Relaxed structures from a DFT study of an O vacancy holding one H in amorphous In-Ga-Zn oxide (In:Ga:Zn = 4:2:3)

They can include metastable forms and reference structures, such as a clean host or a free molecule. Learned potentials proposed many of the starting structures, and made any amorphous part.

A periodic cell (Ga16In32O96Zn24), relaxed in r2SCAN:
168
Lattice="13.0016 0 0 0 13.0016 0 0 0 13.0016" pbc="T T T"
O 7.761 8.562 0.328
In 7.371 10.583 0.291
O 9.554 6.21 0.495
Zn 9.735 4.208 0.648
O 3.236 2.385 0.704
O 1.398 12.356 0.672
O 12.36 1.625 0.79
O 4.363 7.853 0.881
O 11.027 11.843 0.931
Ga 2.145 3.816 0.979
O 5.748 5.167 0.997
O 2.852 5.462 1.036
Ga 4.017 9.612 1.27
Zn 1.429 6.815 1.375
O 12.498 7.059 1.35
Zn 12.627 12.775 1.404
O 10.493 9.297 1.528
O 5.508 10.688 1.476
O 5.79 1.111 1.615
Ga 4.346 6.224 1.749
In 7.865 1.058 1.962
Ga 12.519 2.943 2.025
O 8.417 3.264 1.978
In 8.797 7.77 1.977
O 8.03 11.742 1.98
O 11.069 4.085 2.152
Zn 5.017 12.385 2.214
Ga 11.838 8.349 2.43
O 2.67 10.047 2.398
O 1.158 3.573 2.523
Zn 9.851 11.068 2.459
Zn 2.055 11.853 2.473
In 6.89 4.572 2.695
O 3.362 0.178 3.048
O 7.494 6.524 3.005
Zn 4.556 1.793 3.239
O 2.24 7.075 3.201
O 12.919 9.476 3.338
O 0.284 12.32 3.346
O 9.316 0.927 3.443
O 10.493 7.462 3.399
O 8.557 9.406 3.428
Zn 11.057 5.62 3.494
O 4.799 5.927 3.488
In 9.941 2.892 3.696
O 5.973 3.014 3.714
Zn 1.839 8.88 3.721
O 12.25 2.358 3.843
In 7.079 10.808 3.843
O 5.704 12.368 4.09
Ga 12.43 10.943 4.313
O 10.626 11.242 4.282
O 9.487 4.784 4.388
Zn 0.256 0.849 4.55
In 6.236 7.144 4.546
In 0.652 3.89 4.625
O 12.652 5.661 4.561
O 5.952 9.225 4.658
In 3.066 6.117 4.889
In 9.703 8.699 5.011
O 2.652 4.019 5.126
In 3.646 12.616 5.139
O 3.067 10.597 5.227
In 9.857 0.005 5.317
O 4.393 1.649 5.327
O 6.652 4.952 5.497
O 8.002 11.888 5.514
Ga 5.893 3.097 5.575
O 1.371 8.454 5.618
Zn 6.473 0.084 5.809
O 10.043 2.221 5.769
Ga 8.472 5.298 5.8
O 8.273 7.196 5.785
O 1.756 0.594 5.895
O 4.617 7.109 6.006
O 11.992 0.45 6.072
O 11.451 8.367 6.084
O 12.954 10.92 6.141
In 12.951 6.945 6.168
In 4.738 9.572 6.295
O 6.964 1.838 6.484
Ga 1.79 10.02 6.459
O 0.101 3.221 6.619
In 3 2.557 6.671
Ga 11.629 2.179 6.798
O 5.028 11.921 6.76
O 1.791 6.057 6.876
O 9.317 9.717 6.866
Zn 5.436 5.629 7.125
Ga 0.556 12.616 7.066
O 4.999 3.619 7.187
O 8.839 4.441 7.357
Zn 8.435 11.377 7.425
O 9.354 0.131 7.487
In 8.734 2.301 7.519
In 7.956 8.192 7.635
In 11.479 9.81 7.562
O 3.14 9.189 7.679
O 6.186 9.254 7.781
O 1.792 11.339 7.825
O 12.164 5.898 7.862
O 3.695 1.126 8.321
O 6.885 6.447 8.32
In 0.632 4.509 8.356
In 2.659 7.232 8.354
Ga 4.651 12.572 8.438
O 10.701 2.341 8.475
O 2.377 3.403 8.494
O 12.858 0.305 8.599
O 4.296 5.971 8.721
In 5.598 2.372 8.824
In 10.774 0.224 9.133
O 12.37 8.631 9.082
O 10.842 11.088 9.076
O 6.15 0.372 9.205
O 9.306 8.014 9.203
In 8.145 5.11 9.251
Ga 2.513 10.347 9.285
O 7.919 10.799 9.273
O 7.612 3.009 9.408
In 11.154 6.891 9.382
O 4.217 11.174 9.618
In 6.007 9.969 9.733
Zn 2.656 1.947 9.819
Ga 3.528 4.733 9.909
O 1.893 5.651 9.887
Zn 5.739 6.769 9.91
Zn 10.87 3.707 9.998
O 2.307 8.573 10.022
O 9.957 5.348 10.078
O 12.753 3.7 10.156
In 9.612 9.837 10.22
Zn 7.474 12.471 10.305
Zn 0.511 12.719 10.325
O 4.293 3.089 10.374
O 9.059 0.542 10.454
O 1.442 11.104 10.61
O 5.279 8.389 10.763
In 0.382 8.509 10.995
O 11.761 0.481 11.136
O 1.478 1.286 11.148
O 7.28 5.956 11.176
O 12.304 6.655 11.177
In 8.342 2.357 11.396
O 4.467 5.721 11.368
Zn 0.833 5.481 11.539
O 6.41 11.236 11.53
In 12.727 2.362 11.786
In 3.568 7.828 11.841
O 10.287 8.469 11.769
Zn 4.443 11.499 11.767
O 10.179 3.185 11.958
O 4.131 0.312 12.069
O 6.55 3.228 12.14
Zn 8.543 7.246 12.06
O 9.411 10.955 12.056
Ga 6.002 5.032 12.197
O 1.636 7.359 12.418
O 12.701 9.864 12.437
In 10.131 12.971 12.364
O 3.36 10.059 12.543
Zn 1.463 10.778 12.549
Zn 2.387 0.776 12.828
In 5.068 1.965 12.793
O 0.745 3.986 12.768
Zn 11.281 6.864 12.801
Ga 10.911 10.007 12.881
O 8.411 0.936 12.985

A periodic cell (Ga16In32O96Zn24), relaxed in r2SCAN:
168
Lattice="13.0016 0 0 0 13.0016 0 0 0 13.0016" pbc="T T T"
In 7.435 10.612 0.241
O 7.783 8.586 0.325
O 9.515 6.181 0.507
Zn 9.703 4.189 0.628
O 1.367 12.434 0.612
O 12.375 1.679 0.812
O 3.274 2.408 0.812
O 4.357 7.879 0.826
O 5.756 5.126 0.949
O 10.996 11.899 0.925
Ga 2.176 3.852 1.04
O 2.833 5.52 1.206
Ga 4.084 9.662 1.158
O 12.529 7.108 1.426
O 5.56 10.723 1.396
Zn 12.595 12.815 1.373
Zn 1.449 6.887 1.492
O 10.577 9.359 1.626
O 5.82 1.08 1.698
Ga 4.439 6.246 1.669
In 7.909 0.993 1.937
O 8.405 3.2 1.949
In 8.818 7.783 1.963
O 8.057 11.719 1.992
Ga 12.507 2.988 2.054
O 11.031 4.094 2.152
Zn 5.023 12.354 2.236
O 2.751 10.186 2.263
Zn 2.021 11.947 2.388
O 1.124 3.656 2.548
Zn 9.886 11.11 2.481
Ga 11.889 8.371 2.555
In 6.937 4.554 2.677
O 7.463 6.53 2.943
O 3.36 0.159 3.064
Zn 4.521 1.798 3.257
O 0.265 12.34 3.306
O 9.344 0.892 3.433
O 4.769 6.021 3.44
O 2.071 7.259 3.414
O 10.473 7.458 3.4
Zn 10.968 5.609 3.503
O 0.025 9.44 3.513
O 8.532 9.368 3.45
In 9.925 2.87 3.689
O 5.901 3.071 3.689
Zn 2.061 9.122 3.693
O 12.24 2.389 3.859
In 7.089 10.787 3.856
O 5.66 12.289 4.116
O 9.357 4.754 4.335
Ga 12.456 10.975 4.337
O 10.647 11.244 4.303
Zn 0.231 0.859 4.525
In 6.258 7.155 4.519
O 12.514 5.628 4.633
O 5.894 9.23 4.609
In 0.633 3.933 4.664
In 3.107 6.092 4.828
In 9.656 8.681 5.043
O 2.652 3.985 5.085
In 3.596 12.533 5.113
O 2.824 10.321 5.175
O 4.401 1.599 5.318
In 9.84 12.992 5.328
O 6.601 4.948 5.48
O 7.995 11.842 5.541
Ga 5.867 3.095 5.553
Zn 6.446 0.035 5.827
O 1.764 0.596 5.843
O 10.006 2.227 5.755
Ga 8.412 5.267 5.805
O 8.237 7.163 5.802
O 11.479 8.401 5.942
O 4.647 7.142 5.96
O 11.989 0.475 6.058
O 0.036 11 6.13
In 12.856 6.91 6.234
In 4.764 9.453 6.318
O 6.935 1.822 6.457
In 3.006 2.541 6.637
O 0.036 3.27 6.643
O 1.82 6.242 6.579
Ga 1.752 10.033 6.674
O 4.896 11.846 6.703
Ga 11.59 2.187 6.775
O 9.348 9.573 6.95
Zn 5.343 5.642 7.109
Ga 0.586 12.667 7.061
O 4.964 3.621 7.163
O 8.811 4.434 7.364
O 0.718 8.657 7.361
O 9.332 0.137 7.465
In 8.699 2.283 7.512
Zn 8.588 11.294 7.46
In 11.737 9.686 7.574
In 7.964 8.122 7.706
O 3.251 9.246 7.739
O 6.245 9.263 7.785
O 1.914 11.48 7.864
O 12.207 5.969 8.017
O 3.689 1.13 8.302
O 6.798 6.387 8.302
In 2.406 7.332 8.293
O 2.328 3.426 8.434
Ga 4.596 12.537 8.394
O 10.672 2.325 8.452
In 0.512 4.41 8.459
O 12.895 0.396 8.574
O 4.137 6.097 8.641
In 5.584 2.341 8.783
O 10.859 11.119 8.857
In 10.803 0.215 9.082
O 6.154 0.314 9.092
In 8.075 5.093 9.264
Ga 2.54 10.386 9.341
O 8.034 10.735 9.303
O 7.578 2.972 9.393
O 9.102 7.853 9.438
O 11.827 8.738 9.509
In 11.044 6.78 9.564
O 4.256 11.182 9.644
In 6.084 9.972 9.736
Zn 2.679 1.999 9.794
Ga 3.469 4.791 9.796
O 1.792 5.657 9.838
Zn 5.644 6.796 9.846
O 2.182 8.615 10.046
Zn 10.781 3.553 10.065
O 9.882 5.197 10.13
O 12.663 3.622 10.195
In 9.841 9.742 10.154
Zn 7.521 12.444 10.195
O 4.284 3.176 10.262
Zn 0.541 12.793 10.293
O 9.079 0.546 10.402
O 1.457 11.192 10.609
O 5.257 8.413 10.733
O 11.782 0.495 11.119
O 1.527 1.334 11.139
In 0.298 8.467 11.098
O 7.228 5.954 11.156
O 4.405 5.742 11.319
O 12.293 6.569 11.287
In 8.279 2.307 11.383
O 6.455 11.266 11.499
Zn 0.915 5.531 11.618
Zn 4.498 11.552 11.726
In 12.775 2.353 11.828
In 3.536 7.87 11.783
O 10.316 8.424 11.916
O 10.113 3.09 12.002
Zn 8.527 7.259 12.023
O 9.51 10.923 11.981
O 4.17 0.351 12.114
O 6.505 3.211 12.106
Ga 5.947 5.019 12.127
In 10.124 12.959 12.297
O 1.645 7.342 12.459
O 12.733 9.897 12.497
O 3.38 10.095 12.461
Zn 1.483 10.829 12.521
Zn 2.421 0.835 12.817
O 0.855 3.978 12.751
O 8.331 0.831 12.929
In 5.115 1.955 12.922
Zn 11.273 6.862 12.919
Ga 10.931 10 12.929

A periodic cell (Ga16HIn32O95Zn24, charge +1), relaxed in r2SCAN:
168
Lattice="13.0016 0 0 0 13.0016 0 0 0 13.0016" pbc="T T T"
In 7.441 10.609 0.238
O 7.796 8.581 0.315
O 9.527 6.186 0.495
O 1.369 12.452 0.627
Zn 9.706 4.198 0.664
O 4.371 7.911 0.772
O 12.384 1.686 0.857
O 3.343 2.405 0.937
O 5.791 5.138 0.873
O 11.004 11.897 0.928
Ga 2.21 3.848 1.084
Ga 4.093 9.688 1.143
O 2.853 5.524 1.269
O 12.548 7.119 1.422
O 5.579 10.72 1.427
Zn 12.595 12.814 1.39
Zn 1.465 6.907 1.465
Ga 4.493 6.27 1.553
O 10.586 9.359 1.623
O 5.846 1.064 1.683
In 7.929 0.993 1.945
O 8.403 3.223 2
In 8.844 7.777 1.952
O 8.068 11.715 1.994
Ga 12.53 2.997 2.091
O 11.064 4.114 2.178
O 2.738 10.177 2.237
Zn 5.042 12.364 2.254
Zn 2.017 11.938 2.395
Zn 9.895 11.112 2.478
O 1.17 3.624 2.604
Ga 11.907 8.383 2.552
In 6.879 4.568 2.665
O 3.357 0.155 3.048
O 7.541 6.5 2.961
Zn 4.406 1.863 3.116
O 4.887 6.036 3.318
O 0.265 12.332 3.323
O 9.373 0.896 3.429
O 2.088 7.288 3.406
O 10.504 7.472 3.409
O 8.514 9.34 3.447
Zn 11.027 5.635 3.53
O 0.038 9.435 3.534
O 5.775 3.108 3.63
In 9.921 2.886 3.703
Zn 2.069 9.153 3.703
In 7.082 10.776 3.831
O 12.25 2.396 3.894
O 5.655 12.281 4.131
Ga 12.455 10.968 4.35
O 10.643 11.218 4.31
O 9.491 4.772 4.417
Zn 0.23 0.848 4.54
In 6.317 7.173 4.506
O 12.626 5.687 4.635
In 3.229 6.068 4.602
O 5.885 9.224 4.612
In 0.619 3.914 4.697
In 9.658 8.691 5.037
In 3.603 12.587 5.107
O 2.828 10.339 5.175
O 4.312 1.677 5.27
O 2.588 4.19 5.272
In 9.839 12.983 5.325
O 6.618 4.921 5.411
Ga 5.832 3.067 5.501
O 8.008 11.816 5.524
Zn 6.477 0.011 5.813
O 10.004 2.207 5.761
Ga 8.416 5.264 5.793
O 8.229 7.166 5.801
O 1.754 0.597 5.864
O 4.597 7.083 5.882
O 11.456 8.369 5.98
O 11.985 0.458 6.07
O 0.021 10.972 6.153
In 12.84 6.899 6.273
In 4.755 9.493 6.308
O 6.937 1.812 6.377
In 3.012 2.558 6.682
O 0.022 3.27 6.673
Ga 1.756 10.029 6.668
O 4.888 11.872 6.698
Ga 11.579 2.171 6.788
H 1.769 6.302 6.754
O 9.353 9.581 6.952
Zn 5.326 5.625 7.066
Ga 0.573 12.662 7.077
O 4.982 3.615 7.154
O 0.764 8.575 7.29
O 8.787 4.424 7.354
O 9.321 0.134 7.467
In 8.68 2.277 7.497
Zn 8.575 11.295 7.456
In 11.702 9.694 7.568
In 7.959 8.127 7.702
O 3.252 9.24 7.731
O 6.241 9.273 7.764
O 1.886 11.461 7.871
O 12.239 5.945 8.036
O 3.692 1.147 8.322
O 6.771 6.382 8.264
In 2.375 7.354 8.331
Ga 4.612 12.561 8.392
O 10.662 2.328 8.463
O 2.314 3.436 8.462
In 0.462 4.342 8.539
O 12.89 0.414 8.585
O 4.088 6.101 8.585
In 5.592 2.361 8.802
O 10.866 11.121 8.882
In 10.795 0.219 9.092
O 6.169 0.333 9.081
In 8.07 5.1 9.238
O 8.03 10.739 9.302
O 7.586 2.971 9.384
O 9.103 7.857 9.429
Ga 2.536 10.424 9.355
O 11.854 8.724 9.476
In 11.044 6.78 9.57
O 4.262 11.202 9.631
In 6.082 9.986 9.722
Zn 2.705 1.997 9.839
Ga 3.451 4.804 9.78
O 1.769 5.665 9.839
Zn 5.623 6.805 9.796
O 2.157 8.654 10.046
Zn 10.748 3.535 10.095
O 9.88 5.198 10.105
In 9.834 9.745 10.159
Zn 7.521 12.449 10.198
O 4.287 3.203 10.263
O 12.629 3.634 10.276
Zn 0.537 12.832 10.313
O 9.082 0.544 10.411
O 1.49 11.255 10.628
O 5.237 8.42 10.681
O 11.781 0.511 11.139
O 7.233 5.965 11.11
In 0.281 8.465 11.113
O 1.53 1.367 11.18
O 4.407 5.761 11.275
O 12.3 6.563 11.292
In 8.292 2.308 11.382
O 6.45 11.275 11.5
Zn 0.918 5.522 11.642
Zn 4.497 11.591 11.706
In 3.534 7.913 11.754
In 12.767 2.353 11.884
O 10.342 8.432 11.898
O 10.112 3.1 12.031
Zn 8.527 7.254 12.012
O 9.503 10.922 11.99
O 4.161 0.397 12.078
O 6.509 3.205 12.067
Ga 5.955 5.011 12.054
In 10.122 12.956 12.306
O 3.393 10.128 12.449
O 1.663 7.339 12.45
O 12.743 9.912 12.494
Zn 1.487 10.852 12.525
Zn 2.435 0.847 12.848
O 0.9 3.972 12.79
O 8.34 0.845 12.937
In 5.149 1.952 12.925
Zn 11.28 6.86 12.922
Ga 10.938 10.007 12.927

A periodic cell (Ga16HIn32O95Zn24, charge +1), relaxed in HSE06:
168
Lattice="13.0016 0 0 0 13.0016 0 0 0 13.0016" pbc="T T T"
O 7.81 8.596 0.341
In 7.405 10.598 0.273
O 9.538 6.215 0.515
O 1.365 12.463 0.612
Zn 9.657 4.223 0.69
O 12.401 1.712 0.823
O 4.361 7.92 0.775
O 5.839 5.153 0.906
O 11.004 11.915 0.902
O 3.356 2.397 0.98
Ga 2.221 3.851 1.091
Ga 4.067 9.692 1.145
O 2.873 5.519 1.285
O 12.567 7.146 1.433
O 5.547 10.724 1.405
Zn 12.59 12.839 1.372
Ga 4.515 6.275 1.533
Zn 1.491 6.922 1.476
O 10.587 9.379 1.609
O 5.893 1.037 1.711
In 7.96 1.005 1.945
In 8.838 7.776 1.972
O 8.056 11.697 2.007
Ga 12.525 3.003 2.074
O 8.37 3.261 2.09
O 11.071 4.125 2.153
O 2.702 10.175 2.217
Zn 5.08 12.355 2.3
Zn 2.004 11.944 2.382
Ga 11.906 8.418 2.542
Zn 9.908 11.141 2.455
O 1.158 3.635 2.589
In 6.818 4.575 2.788
O 7.572 6.505 2.999
O 3.359 0.123 3.06
Zn 4.272 1.868 3.064
O 4.919 6.065 3.296
O 0.255 12.348 3.307
O 9.399 0.927 3.404
O 2.156 7.303 3.402
O 10.524 7.491 3.401
Zn 11.131 5.67 3.492
O 8.513 9.314 3.479
O 5.572 3.12 3.596
O 0.024 9.445 3.558
In 9.925 2.921 3.701
Zn 2.064 9.163 3.704
O 12.253 2.414 3.877
In 7.12 10.758 3.888
O 5.633 12.196 4.171
Ga 12.446 10.994 4.341
O 10.65 11.28 4.28
Zn 0.207 0.854 4.537
O 9.735 4.787 4.527
In 6.333 7.174 4.522
O 12.74 5.766 4.605
In 3.26 6.024 4.556
In 0.595 3.931 4.694
O 5.912 9.212 4.696
O 6.804 4.74 5.141
In 9.635 8.61 5.052
In 3.584 12.572 5.118
O 2.567 4.18 5.235
O 2.822 10.371 5.174
In 9.832 0.004 5.304
O 4.298 1.616 5.304
Ga 5.833 3.041 5.448
O 8.017 11.853 5.514
O 9.952 2.189 5.745
Zn 6.455 0.002 5.81
Ga 8.484 5.218 5.754
O 8.211 7.106 5.822
O 1.732 0.572 5.855
O 4.645 6.939 5.865
O 11.967 0.487 6.066
O 11.397 8.323 6.053
O 0 10.979 6.147
In 12.825 6.896 6.294
O 6.902 1.796 6.38
In 4.784 9.593 6.353
In 3.018 2.549 6.639
O 12.907 3.352 6.636
Ga 1.755 10.034 6.657
O 4.879 11.852 6.727
Ga 11.524 2.196 6.769
H 1.8 6.282 6.846
O 9.264 9.557 6.898
O 5.008 3.653 7.09
Ga 0.549 12.659 7.063
Zn 5.249 5.626 7.168
O 0.756 8.583 7.249
O 8.722 4.379 7.339
O 9.316 0.141 7.462
In 8.65 2.254 7.491
Zn 8.624 11.289 7.46
In 11.723 9.688 7.568
In 7.937 8.109 7.699
O 3.246 9.23 7.695
O 6.204 9.213 7.825
O 1.863 11.445 7.873
O 12.285 5.974 8.071
O 3.735 1.155 8.306
O 2.201 3.323 8.346
O 6.773 6.353 8.284
In 2.38 7.354 8.318
Ga 4.631 12.568 8.416
O 10.633 2.323 8.455
In 0.447 4.327 8.534
O 12.856 0.362 8.582
O 4.102 6.163 8.694
In 5.576 2.375 8.758
O 10.803 11.109 8.811
In 10.78 0.222 9.075
O 6.171 0.351 9.098
In 8.075 5.069 9.222
Ga 2.526 10.427 9.35
O 8.009 10.735 9.3
O 7.554 2.965 9.385
O 9.123 7.882 9.391
O 11.87 8.747 9.481
In 11.052 6.81 9.57
O 4.259 11.195 9.633
In 6.082 9.986 9.747
Zn 2.678 2.036 9.768
Ga 3.504 4.893 9.919
O 1.786 5.595 9.856
Zn 5.693 6.826 9.859
O 9.896 5.217 10.02
O 2.157 8.645 10.02
Zn 10.73 3.537 10.125
In 9.823 9.75 10.139
O 4.259 3.243 10.179
Zn 7.524 12.442 10.191
O 12.612 3.615 10.273
Zn 0.526 12.818 10.304
O 9.078 0.547 10.414
O 1.471 11.233 10.624
O 5.259 8.433 10.731
O 11.773 0.532 11.129
O 1.56 1.349 11.145
O 7.254 5.949 11.119
In 0.295 8.467 11.103
O 12.306 6.583 11.292
In 8.252 2.293 11.376
O 4.443 5.772 11.367
O 6.463 11.264 11.517
Zn 0.916 5.529 11.642
Zn 4.512 11.585 11.724
In 3.541 7.944 11.764
In 12.831 2.341 11.858
O 10.327 8.429 11.879
O 9.543 10.926 11.949
O 9.998 3.173 12.017
Zn 8.542 7.262 12.042
O 4.197 0.388 12.131
O 6.467 3.178 12.071
Ga 6.004 5.002 12.103
In 10.123 12.952 12.284
O 1.681 7.346 12.435
O 3.382 10.127 12.446
O 12.739 9.888 12.489
Zn 1.471 10.851 12.527
Zn 2.454 0.835 12.82
O 0.96 3.953 12.757
O 8.372 0.861 12.95
Zn 11.292 6.886 12.931
Ga 10.932 10.002 12.905
In 5.171 1.925 12.996

A periodic cell (Ga16In32O96Zn24), relaxed in HSE06:
168
Lattice="13.0016 0 0 0 13.0016 0 0 0 13.0016" pbc="T T T"
In 7.401 10.593 0.27
O 7.791 8.589 0.362
O 9.523 6.199 0.533
O 1.365 12.445 0.599
Zn 9.665 4.201 0.65
O 12.386 1.703 0.79
O 3.272 2.408 0.812
O 4.343 7.888 0.825
O 10.992 11.918 0.905
Ga 2.174 3.851 1.038
O 5.759 5.15 0.953
O 2.835 5.514 1.208
Ga 4.054 9.667 1.15
O 12.541 7.14 1.418
O 5.523 10.732 1.352
Zn 12.591 12.834 1.356
Zn 1.459 6.895 1.488
O 10.579 9.374 1.616
O 5.846 1.072 1.74
Ga 4.428 6.259 1.665
In 7.927 0.991 1.933
O 8.37 3.223 1.991
In 8.816 7.778 1.989
O 8.042 11.699 1.999
Ga 12.495 2.99 2.054
O 11.018 4.086 2.159
O 2.725 10.198 2.245
Zn 5.056 12.336 2.273
Zn 2.021 11.972 2.376
O 1.107 3.668 2.532
Ga 11.886 8.391 2.545
Zn 9.895 11.129 2.46
In 6.88 4.56 2.691
O 7.489 6.506 2.978
O 3.378 0.135 3.089
Zn 4.509 1.781 3.292
O 0.264 12.352 3.294
O 9.341 0.916 3.422
O 4.787 6.027 3.429
O 2.128 7.28 3.391
O 10.486 7.466 3.394
Zn 11.001 5.618 3.516
O 8.544 9.348 3.48
O 0.005 9.444 3.536
In 9.909 2.887 3.689
O 5.845 3.094 3.705
Zn 2.047 9.139 3.685
O 12.247 2.398 3.855
In 7.132 10.775 3.918
O 5.665 12.236 4.14
Ga 12.452 10.998 4.33
O 10.656 11.302 4.276
O 9.447 4.757 4.4
Zn 0.226 0.861 4.526
In 6.272 7.144 4.528
O 12.574 5.674 4.611
In 0.619 3.943 4.658
O 5.93 9.216 4.653
In 3.116 6.096 4.809
O 2.63 3.998 5.077
In 9.656 8.625 5.057
In 3.595 12.509 5.132
O 2.824 10.326 5.177
In 9.839 0.009 5.317
O 4.401 1.567 5.334
O 6.631 4.929 5.466
O 8.011 11.876 5.543
Ga 5.881 3.106 5.562
O 9.975 2.209 5.745
Zn 6.435 0.034 5.834
O 1.761 0.578 5.84
Ga 8.429 5.252 5.817
O 8.24 7.139 5.822
O 4.666 7.115 5.948
O 11.451 8.361 6.001
O 11.984 0.492 6.055
O 0.028 11.006 6.123
In 12.871 6.908 6.247
In 4.776 9.433 6.335
O 6.93 1.826 6.463
O 1.852 6.309 6.544
In 3.015 2.534 6.606
O 12.948 3.329 6.615
Ga 1.756 10.039 6.671
O 4.897 11.835 6.716
Ga 11.555 2.196 6.763
O 9.298 9.564 6.907
Zn 5.348 5.644 7.128
Ga 0.577 12.663 7.05
O 4.96 3.627 7.15
O 8.789 4.403 7.372
O 0.715 8.676 7.354
O 9.339 0.146 7.465
In 8.69 2.27 7.52
Zn 8.635 11.292 7.468
In 11.756 9.68 7.578
In 7.959 8.121 7.705
O 3.25 9.242 7.723
O 6.221 9.213 7.819
O 1.907 11.473 7.864
O 12.261 5.989 8.04
O 3.719 1.127 8.293
O 2.235 3.336 8.343
O 6.816 6.371 8.32
In 2.416 7.333 8.28
Ga 4.611 12.536 8.402
O 10.657 2.318 8.451
In 0.485 4.374 8.464
O 12.869 0.353 8.569
O 4.147 6.127 8.664
In 5.569 2.342 8.77
O 10.814 11.108 8.807
In 10.795 0.214 9.076
O 6.155 0.323 9.104
In 8.084 5.072 9.266
Ga 2.538 10.385 9.336
O 8.017 10.721 9.299
O 7.553 2.969 9.403
O 9.137 7.872 9.393
O 11.838 8.756 9.516
In 11.062 6.798 9.552
O 4.258 11.177 9.643
Zn 2.662 2.019 9.742
In 6.079 9.969 9.742
O 1.805 5.609 9.819
Ga 3.507 4.851 9.855
Zn 5.677 6.81 9.861
O 2.184 8.606 10.024
Zn 10.757 3.547 10.103
O 9.901 5.219 10.073
In 9.839 9.739 10.139
O 4.256 3.206 10.199
O 12.641 3.602 10.202
Zn 7.522 12.429 10.188
Zn 0.532 12.78 10.284
O 9.073 0.545 10.407
O 1.44 11.17 10.599
O 5.266 8.419 10.75
O 11.773 0.511 11.114
O 1.546 1.314 11.111
In 0.312 8.47 11.086
O 7.242 5.936 11.168
O 4.428 5.753 11.341
O 12.301 6.587 11.279
In 8.237 2.289 11.385
O 6.471 11.242 11.509
Zn 0.918 5.539 11.602
Zn 4.517 11.544 11.738
In 12.829 2.34 11.814
In 3.543 7.894 11.782
O 10.296 8.416 11.905
O 9.547 10.919 11.946
O 10.013 3.139 11.993
O 6.462 3.187 12.116
Ga 5.961 5.01 12.14
Zn 8.529 7.252 12.062
O 4.204 0.338 12.16
In 10.119 12.949 12.277
O 1.663 7.343 12.432
O 3.366 10.09 12.449
O 12.728 9.876 12.487
Zn 1.468 10.832 12.517
O 0.894 3.968 12.716
Zn 2.439 0.831 12.793
O 8.347 0.833 12.937
Zn 11.278 6.882 12.916
Ga 10.926 9.988 12.91
In 5.121 1.934 12.988
